Relaxed surfaces of ZrRh3B (Pm-3m)

Miller indices refer to the conventional cell with roughly a = 4.1 Å. A slab's termination, or an adsorbate's site, needn't be the most stable one. Unless it was free, the lattice is the bulk crystal's, which may come from another functional.

A (111) slab (6 B, 18 Rh and 6 Zr atoms), relaxed in RPBE:
30
Lattice="5.8808 0 0 0 10.1858 0 0 0 22.2024" pbc="T T F"
B 0 0.015 7.591
Rh 1.397 0.818 8.788
Rh 4.484 0.818 8.788
Rh 2.94 3.52 8.793
Rh 1.577 5.882 8.767
Rh 4.303 5.882 8.767
Rh 0 8.577 8.774
Zr 0 3.446 8.869
Zr 2.94 8.452 8.873
B 0 6.695 9.69
B 2.94 1.795 9.815
Zr 0 0 11.101
Rh 2.94 0 11.101
Rh 1.459 2.553 11.133
Rh 4.422 2.553 11.133
Rh 0 5.093 11.101
Zr 2.94 5.093 11.101
Rh 1.459 7.633 11.07
Rh 4.422 7.633 11.07
B 2.94 8.391 12.387
B 0 3.491 12.513
Zr 2.94 1.734 13.33
Zr 0 6.74 13.333
Rh 0 1.609 13.429
Rh 1.577 4.304 13.435
Rh 4.303 4.304 13.435
Rh 2.94 6.666 13.41
Rh 1.397 9.368 13.414
Rh 4.484 9.368 13.414
B 0 10.171 14.612

A (111) slab with CO added as an adsorbate (6 B, 1 C, 1 O, 18 Rh and 6 Zr atoms), relaxed in RPBE with the first 19 atoms held:
32
Lattice="5.8808 0 0 0 10.1858 0 0 0 22.2024" pbc="T T F"
B 0 0.015 6.341
Rh 1.397 0.818 7.538
Rh 4.484 0.818 7.538
Rh 2.94 3.52 7.543
Rh 1.577 5.882 7.517
Rh 4.303 5.882 7.517
Rh 0 8.577 7.524
Zr 0 3.446 7.619
Zr 2.94 8.452 7.623
B 0 6.695 8.44
B 2.94 1.795 8.565
Rh 1.459 7.633 9.82
Rh 4.422 7.633 9.82
Zr 0 0 9.851
Rh 2.94 0 9.851
Rh 1.459 2.553 9.883
Rh 4.422 2.553 9.883
Rh 0 5.093 9.851
Zr 2.94 5.093 9.851
B 2.937 8.426 11.105
B 5.873 3.473 11.222
Zr 2.953 1.696 12.069
Rh 5.88 1.611 12.189
Rh 1.595 4.265 12.204
Rh 4.322 4.277 12.175
Rh 2.951 6.67 12.176
Zr 5.759 6.839 12.189
Rh 4.489 9.347 12.182
Rh 1.397 9.385 12.155
B 5.873 0.004 13.368
C 1.769 5.757 13.483
O 0.883 6.27 14.196

A (111) slab with CO added as an adsorbate (6 B, 1 C, 1 O, 18 Rh and 6 Zr atoms), relaxed in RPBE with the first 19 atoms held:
32
Lattice="5.8808 0 0 0 10.1858 0 0 0 22.2024" pbc="T T F"
B 0 0.015 6.341
Rh 1.397 0.818 7.538
Rh 4.484 0.818 7.538
Rh 2.94 3.52 7.543
Rh 1.577 5.882 7.517
Rh 4.303 5.882 7.517
Rh 0 8.577 7.524
Zr 0 3.446 7.619
Zr 2.94 8.452 7.623
B 0 6.695 8.44
B 2.94 1.795 8.565
Rh 1.459 7.633 9.82
Rh 4.422 7.633 9.82
Zr 0 0 9.851
Rh 2.94 0 9.851
Rh 1.459 2.553 9.883
Rh 4.422 2.553 9.883
Rh 0 5.093 9.851
Zr 2.94 5.093 9.851
B 2.937 8.427 11.114
B 0.005 3.46 11.237
Zr 2.942 1.674 12.036
Zr 0 6.805 12.017
Rh 5.877 1.601 12.184
Rh 1.6 4.339 12.171
Rh 4.282 4.333 12.168
Rh 2.947 6.663 12.16
Rh 1.402 9.369 12.181
Rh 4.482 9.364 12.173
B 5.875 10.168 13.372
C 2.961 5.062 13.677
O 2.952 5.087 14.865
